Relaxed structures from a DFT study of SiCl4 adsorbed on Co(0001), with a full layer of H in fcc hollows

They can include metastable forms and reference structures, such as a clean host or a free molecule. Learned potentials proposed many of the starting structures, and made any amorphous part.

A slab (Cl4Co64H16Si, net moment 115.7 μB), relaxed in r2SCAN+rVV10 with the first 32 atoms held:
85
Lattice="9.8533 0 0 -4.9267 8.5332 0 0 0 28" pbc="T T F"
Co 0 1.422 5
Co 2.463 1.422 5
Co 4.927 1.422 5
Co 7.39 1.422 5
Co -1.232 3.555 5
Co 1.232 3.555 5
Co 3.695 3.555 5
Co 6.158 3.555 5
Co -2.463 5.689 5
Co 0 5.689 5
Co 2.463 5.689 5
Co 4.927 5.689 5
Co -3.695 7.822 5
Co -1.232 7.822 5
Co 1.232 7.822 5
Co 3.695 7.822 5
Co 1.232 0.711 7.001
Co 3.695 0.711 7.001
Co 6.158 0.711 7.001
Co 8.622 0.711 7.001
Co 0 2.844 7.001
Co 2.463 2.844 7.001
Co 4.927 2.844 7.001
Co 7.39 2.844 7.001
Co -1.232 4.978 7.001
Co 1.232 4.978 7.001
Co 3.695 4.978 7.001
Co 6.158 4.978 7.001
Co -2.463 7.111 7.001
Co 0 7.111 7.001
Co 2.463 7.111 7.001
Co 4.927 7.111 7.001
Co -0.02 1.433 9.053
Co 2.442 1.434 9.055
Co 4.906 1.434 9.053
Co 7.37 1.434 9.053
Co -1.252 3.567 9.054
Co 1.212 3.567 9.055
Co 3.674 3.566 9.055
Co 6.137 3.567 9.054
Co -2.484 5.7 9.056
Co -0.02 5.699 9.053
Co 2.443 5.699 9.053
Co 4.906 5.699 9.054
Co -3.715 7.834 9.055
Co -1.252 7.834 9.053
Co 1.211 7.833 9.052
Co 3.676 7.833 9.053
Co 1.213 0.722 11.038
Co 3.671 0.724 11.033
Co 6.143 0.722 11.03
Co 8.601 0.718 11.032
Co -0.016 2.856 11.035
Co 2.444 2.854 11.041
Co 4.906 2.855 11.037
Co 7.369 2.858 11.033
Co -1.251 4.987 11.039
Co 1.213 4.987 11.036
Co 3.677 4.985 11.034
Co 6.139 4.988 11.04
Co -2.482 7.122 11.039
Co -0.021 7.117 11.03
Co 2.442 7.124 11.031
Co 4.912 7.121 11.032
H 4.907 0.005 11.939
H 8.605 2.147 11.946
H 3.683 6.407 11.946
H 2.448 0.009 11.966
H 7.372 0.007 11.961
H 9.84 0.005 11.956
H 1.212 2.14 11.968
H 3.683 2.139 11.967
H 6.143 2.144 11.956
H -0.015 4.274 11.964
H 2.447 4.279 11.966
H 4.911 4.275 11.966
H 7.374 4.274 11.967
H -1.246 6.409 11.965
H 1.212 6.408 11.954
H 6.142 6.408 11.965
Cl 5.491 0.745 14.864
Cl 8.783 1.031 14.868
Cl 2.46 6.57 14.863
Si 2.293 8.47 15.537
Cl 2.288 8.467 17.558

A slab (Cl4Co64H16Si, net moment 115.7 μB), relaxed in r2SCAN+rVV10 with the first 32 atoms held:
85
Lattice="9.8533 0 0 -4.9267 8.5332 0 0 0 28" pbc="T T F"
Co 0 1.422 5
Co 2.463 1.422 5
Co 4.927 1.422 5
Co 7.39 1.422 5
Co -1.232 3.555 5
Co 1.232 3.555 5
Co 3.695 3.555 5
Co 6.158 3.555 5
Co -2.463 5.689 5
Co 0 5.689 5
Co 2.463 5.689 5
Co 4.927 5.689 5
Co -3.695 7.822 5
Co -1.232 7.822 5
Co 1.232 7.822 5
Co 3.695 7.822 5
Co 1.232 0.711 7.001
Co 3.695 0.711 7.001
Co 6.158 0.711 7.001
Co 8.622 0.711 7.001
Co 0 2.844 7.001
Co 2.463 2.844 7.001
Co 4.927 2.844 7.001
Co 7.39 2.844 7.001
Co -1.232 4.978 7.001
Co 1.232 4.978 7.001
Co 3.695 4.978 7.001
Co 6.158 4.978 7.001
Co -2.463 7.111 7.001
Co 0 7.111 7.001
Co 2.463 7.111 7.001
Co 4.927 7.111 7.001
Co -0.028 1.438 9.052
Co 2.436 1.438 9.053
Co 4.898 1.439 9.055
Co 7.361 1.438 9.052
Co -1.26 3.571 9.053
Co 1.204 3.571 9.054
Co 3.667 3.571 9.055
Co 6.129 3.571 9.055
Co -2.492 5.703 9.055
Co -0.028 5.704 9.055
Co 2.435 5.703 9.055
Co 4.898 5.703 9.055
Co -3.723 7.837 9.053
Co -1.26 7.837 9.054
Co 1.203 7.837 9.053
Co 3.666 7.837 9.052
Co 1.201 0.728 11.031
Co 3.671 0.727 11.034
Co 6.125 0.729 11.033
Co 8.598 0.726 11.025
Co -0.027 2.857 11.03
Co 2.436 2.86 11.04
Co 4.899 2.857 11.038
Co 7.359 2.86 11.037
Co -1.262 4.994 11.036
Co 1.206 4.994 11.037
Co 3.666 4.994 11.039
Co 6.133 4.994 11.038
Co -2.49 7.121 11.033
Co -0.027 7.127 11.043
Co 2.436 7.119 11.03
Co 4.898 7.125 11.038
H 2.442 0.011 11.942
H 7.362 0.012 11.932
H 8.59 2.143 11.949
H 4.904 0.013 11.969
H 9.826 0.009 11.957
H 1.212 2.146 11.96
H 3.667 2.145 11.966
H 6.138 2.145 11.969
H -0.026 4.284 11.951
H 2.438 4.277 11.968
H 4.901 4.28 11.96
H 7.369 4.277 11.967
H -1.256 6.413 11.967
H 1.207 6.414 11.967
H 3.672 6.417 11.967
H 6.132 6.417 11.965
Cl 8.004 0.096 14.875
Cl 1.45 0.265 14.873
Cl -0.346 3.04 14.87
Si -0.247 1.135 15.545
Cl -0.248 1.136 17.566

A slab (Cl4Co64H16Si, net moment 115.7 μB), relaxed in r2SCAN+rVV10 with the first 32 atoms held:
85
Lattice="9.8533 0 0 -4.9267 8.5332 0 0 0 28" pbc="T T F"
Co 0 1.422 5
Co 2.463 1.422 5
Co 4.927 1.422 5
Co 7.39 1.422 5
Co -1.232 3.555 5
Co 1.232 3.555 5
Co 3.695 3.555 5
Co 6.158 3.555 5
Co -2.463 5.689 5
Co 0 5.689 5
Co 2.463 5.689 5
Co 4.927 5.689 5
Co -3.695 7.822 5
Co -1.232 7.822 5
Co 1.232 7.822 5
Co 3.695 7.822 5
Co 1.232 0.711 7.001
Co 3.695 0.711 7.001
Co 6.158 0.711 7.001
Co 8.622 0.711 7.001
Co 0 2.844 7.001
Co 2.463 2.844 7.001
Co 4.927 2.844 7.001
Co 7.39 2.844 7.001
Co -1.232 4.978 7.001
Co 1.232 4.978 7.001
Co 3.695 4.978 7.001
Co 6.158 4.978 7.001
Co -2.463 7.111 7.001
Co 0 7.111 7.001
Co 2.463 7.111 7.001
Co 4.927 7.111 7.001
Co -0.022 1.436 9.055
Co 2.441 1.435 9.053
Co 4.904 1.436 9.052
Co 7.368 1.435 9.052
Co -1.253 3.569 9.055
Co 1.208 3.568 9.055
Co 3.672 3.569 9.053
Co 6.137 3.569 9.053
Co -2.486 5.701 9.055
Co -0.022 5.701 9.054
Co 2.441 5.701 9.053
Co 4.904 5.702 9.056
Co -3.717 7.835 9.055
Co -1.255 7.834 9.054
Co 1.21 7.834 9.052
Co 3.674 7.835 9.054
Co 1.21 0.724 11.038
Co 3.676 0.72 11.03
Co 6.136 0.722 11.03
Co 8.602 0.724 11.034
Co -0.021 2.856 11.041
Co 2.438 2.859 11.034
Co 4.907 2.861 11.029
Co 7.371 2.857 11.033
Co -1.252 4.989 11.039
Co 1.211 4.986 11.034
Co 3.674 4.989 11.04
Co 6.137 4.989 11.039
Co -2.485 7.122 11.036
Co -0.023 7.126 11.031
Co 2.447 7.123 11.03
Co 4.906 7.123 11.039
H 3.678 2.15 11.94
H 6.138 2.145 11.947
H 1.219 6.408 11.942
H 2.443 0.008 11.957
H 4.914 0.014 11.96
H 7.372 0.008 11.952
H 9.836 0.011 11.965
H 1.218 2.142 11.968
H 8.601 2.142 11.965
H -0.018 4.28 11.968
H 2.446 4.277 11.967
H 4.909 4.276 11.967
H 7.373 4.276 11.964
H -1.252 6.409 11.96
H 3.677 6.41 11.965
H 6.141 6.41 11.965
Cl 3.556 1.201 14.868
Cl 6.862 1.244 14.871
Cl 0.318 6.895 14.873
Si 5.221 0.27 15.544
Cl 5.22 0.273 17.565

A slab (Cl4Co64H16Si, net moment 115.7 μB), relaxed in r2SCAN+rVV10 with the first 32 atoms held:
85
Lattice="9.8533 0 0 -4.9267 8.5332 0 0 0 28" pbc="T T F"
Co 0 1.422 5
Co 2.463 1.422 5
Co 4.927 1.422 5
Co 7.39 1.422 5
Co -1.232 3.555 5
Co 1.232 3.555 5
Co 3.695 3.555 5
Co 6.158 3.555 5
Co -2.463 5.689 5
Co 0 5.689 5
Co 2.463 5.689 5
Co 4.927 5.689 5
Co -3.695 7.822 5
Co -1.232 7.822 5
Co 1.232 7.822 5
Co 3.695 7.822 5
Co 1.232 0.711 7.001
Co 3.695 0.711 7.001
Co 6.158 0.711 7.001
Co 8.622 0.711 7.001
Co 0 2.844 7.001
Co 2.463 2.844 7.001
Co 4.927 2.844 7.001
Co 7.39 2.844 7.001
Co -1.232 4.978 7.001
Co 1.232 4.978 7.001
Co 3.695 4.978 7.001
Co 6.158 4.978 7.001
Co -2.463 7.111 7.001
Co 0 7.111 7.001
Co 2.463 7.111 7.001
Co 4.927 7.111 7.001
Co -0.025 1.437 9.056
Co 2.439 1.436 9.054
Co 4.902 1.435 9.054
Co 7.365 1.437 9.056
Co -1.256 3.57 9.056
Co 1.206 3.569 9.054
Co 3.671 3.569 9.051
Co 6.134 3.569 9.054
Co -2.487 5.704 9.054
Co -0.026 5.704 9.053
Co 2.438 5.703 9.051
Co 4.902 5.704 9.051
Co -3.719 7.837 9.053
Co -1.257 7.836 9.055
Co 1.206 7.837 9.054
Co 3.67 7.837 9.054
Co 1.207 0.725 11.042
Co 3.671 0.721 11.035
Co 6.133 0.726 11.042
Co 8.599 0.724 11.038
Co -0.023 2.859 11.039
Co 2.436 2.86 11.031
Co 4.907 2.858 11.03
Co 7.365 2.858 11.039
Co -1.256 4.992 11.042
Co 1.206 4.988 11.03
Co 3.67 4.992 11.03
Co 6.135 4.988 11.029
Co -2.484 7.126 11.035
Co -0.028 7.127 11.036
Co 2.442 7.126 11.029
Co 4.9 7.128 11.032
H 3.676 2.143 11.943
H 1.207 6.412 11.942
H 6.137 6.416 11.944
H 2.442 0.013 11.967
H 4.907 0.012 11.969
H 7.368 0.013 11.963
H 9.833 0.011 11.969
H 1.211 2.145 11.965
H 6.137 2.146 11.968
H 8.601 2.145 11.962
H -0.02 4.279 11.967
H 2.447 4.286 11.955
H 4.896 4.277 11.951
H 7.371 4.279 11.965
H -1.252 6.411 11.969
H 3.68 6.405 11.955
Cl 3.246 3.094 14.893
Cl 5.486 5.524 14.877
Cl 2.26 6.249 14.884
Si 3.666 4.959 15.557
Cl 3.673 4.967 17.578

A slab (Cl4Co64H16Si, net moment 98.7 μB), relaxed in rev-vdW-DF2 with the first 32 atoms held:
85
Lattice="9.8918 0 0 -4.9459 8.5665 0 0 0 28.1092" pbc="T T F"
Co 0 1.428 5.019
Co 2.473 1.428 5.019
Co 4.946 1.428 5.019
Co 7.419 1.428 5.019
Co -1.237 3.569 5.019
Co 1.237 3.569 5.019
Co 3.709 3.569 5.019
Co 6.182 3.569 5.019
Co -2.473 5.711 5.019
Co 0 5.711 5.019
Co 2.473 5.711 5.019
Co 4.946 5.711 5.019
Co -3.709 7.853 5.019
Co -1.237 7.853 5.019
Co 1.237 7.853 5.019
Co 3.709 7.853 5.019
Co 1.237 0.714 7.028
Co 3.709 0.714 7.028
Co 6.182 0.714 7.028
Co 8.656 0.714 7.028
Co 0 2.855 7.028
Co 2.473 2.855 7.028
Co 4.946 2.855 7.028
Co 7.419 2.855 7.028
Co -1.237 4.997 7.028
Co 1.237 4.997 7.028
Co 3.709 4.997 7.028
Co 6.182 4.997 7.028
Co -2.473 7.139 7.028
Co 0 7.139 7.028
Co 2.473 7.139 7.028
Co 4.946 7.139 7.028
Co -0.001 1.429 9.047
Co 2.472 1.429 9.048
Co 4.944 1.429 9.047
Co 7.418 1.429 9.047
Co -1.237 3.571 9.048
Co 1.236 3.57 9.048
Co 3.707 3.57 9.048
Co 6.181 3.571 9.048
Co -2.474 5.712 9.049
Co -0.001 5.711 9.048
Co 2.472 5.711 9.047
Co 4.945 5.711 9.048
Co -3.71 7.854 9.048
Co -1.238 7.854 9.048
Co 1.235 7.853 9.047
Co 3.709 7.853 9.047
Co 1.235 0.715 11.029
Co 3.707 0.715 11.029
Co 6.181 0.715 11.026
Co 8.653 0.715 11.026
Co -0.002 2.857 11.029
Co 2.471 2.857 11.032
Co 4.943 2.857 11.029
Co 7.417 2.857 11.028
Co -1.238 4.998 11.031
Co 1.234 4.998 11.029
Co 3.708 4.998 11.029
Co 6.18 4.998 11.031
Co -2.475 7.14 11.031
Co -0.003 7.139 11.028
Co 2.471 7.14 11.026
Co 4.945 7.139 11.028
H 4.939 0 11.947
H 7.414 0.003 11.947
H 9.888 0 11.947
H 6.179 2.147 11.947
H 8.649 2.147 11.947
H 1.228 6.428 11.947
H 3.707 6.428 11.947
H 2.468 0.004 11.954
H 1.229 2.143 11.954
H 3.707 2.143 11.954
H -0.004 4.286 11.954
H 2.468 4.289 11.954
H 4.94 4.286 11.954
H 7.414 4.284 11.954
H -1.24 6.428 11.954
H 6.176 6.429 11.954
Cl 5.752 0.964 14.899
Cl 9.079 0.967 14.901
Cl 2.472 6.651 14.901
Si 7.416 0.006 15.58
Cl 7.415 0.006 17.614

A slab (Cl4Co64H16Si, net moment 100.5 μB), relaxed in vdW-DF2 with the first 32 atoms held:
85
Lattice="10.2031 0 0 -5.1016 8.8362 0 0 0 28.994" pbc="T T F"
Co 0 1.472 5.178
Co 2.55 1.472 5.178
Co 5.102 1.472 5.178
Co 7.652 1.472 5.178
Co -1.276 3.681 5.178
Co 1.276 3.681 5.178
Co 3.826 3.681 5.178
Co 6.377 3.681 5.178
Co -2.55 5.891 5.178
Co 0 5.891 5.178
Co 2.55 5.891 5.178
Co 5.102 5.891 5.178
Co -3.826 8.1 5.178
Co -1.276 8.1 5.178
Co 1.276 8.1 5.178
Co 3.826 8.1 5.178
Co 1.276 0.736 7.25
Co 3.826 0.736 7.25
Co 6.377 0.736 7.25
Co 8.928 0.736 7.25
Co 0 2.945 7.25
Co 2.55 2.945 7.25
Co 5.102 2.945 7.25
Co 7.652 2.945 7.25
Co -1.276 5.155 7.25
Co 1.276 5.155 7.25
Co 3.826 5.155 7.25
Co 6.377 5.155 7.25
Co -2.55 7.363 7.25
Co 0 7.363 7.25
Co 2.55 7.363 7.25
Co 5.102 7.363 7.25
Co -0.002 1.475 9.332
Co 2.548 1.475 9.333
Co 5.098 1.475 9.332
Co 7.65 1.475 9.331
Co -1.278 3.684 9.332
Co 1.273 3.683 9.333
Co 3.823 3.683 9.333
Co 6.374 3.684 9.332
Co -2.554 5.892 9.334
Co -0.003 5.892 9.333
Co 2.548 5.891 9.332
Co 5.099 5.892 9.333
Co -3.828 8.101 9.333
Co -1.279 8.102 9.333
Co 1.272 8.101 9.331
Co 3.824 8.101 9.331
Co 1.272 0.739 11.379
Co 3.821 0.739 11.38
Co 6.372 0.739 11.373
Co 8.924 0.739 11.373
Co -0.004 2.949 11.379
Co 2.546 2.948 11.383
Co 5.096 2.949 11.379
Co 7.648 2.95 11.376
Co -1.28 5.157 11.381
Co 1.271 5.156 11.379
Co 3.822 5.156 11.38
Co 6.372 5.157 11.382
Co -2.555 7.366 11.382
Co -0.006 7.366 11.378
Co 2.546 7.366 11.374
Co 5.098 7.366 11.378
H 2.542 0.006 12.274
H 5.093 0.003 12.266
H 7.644 0.006 12.262
H 10.195 0.003 12.266
H 1.265 2.213 12.274
H 3.82 2.213 12.274
H 6.37 2.216 12.263
H 8.918 2.216 12.264
H -0.008 4.423 12.274
H 2.542 4.425 12.274
H 5.093 4.423 12.274
H 7.644 4.421 12.273
H -1.283 6.633 12.273
H 1.265 6.632 12.265
H 3.82 6.632 12.266
H 6.368 6.633 12.274
Cl 9.33 1.041 15.33
Cl 5.968 1.094 15.329
Cl 2.501 6.993 15.332
Si 7.633 0.098 16.017
Cl 7.632 0.1 18.073
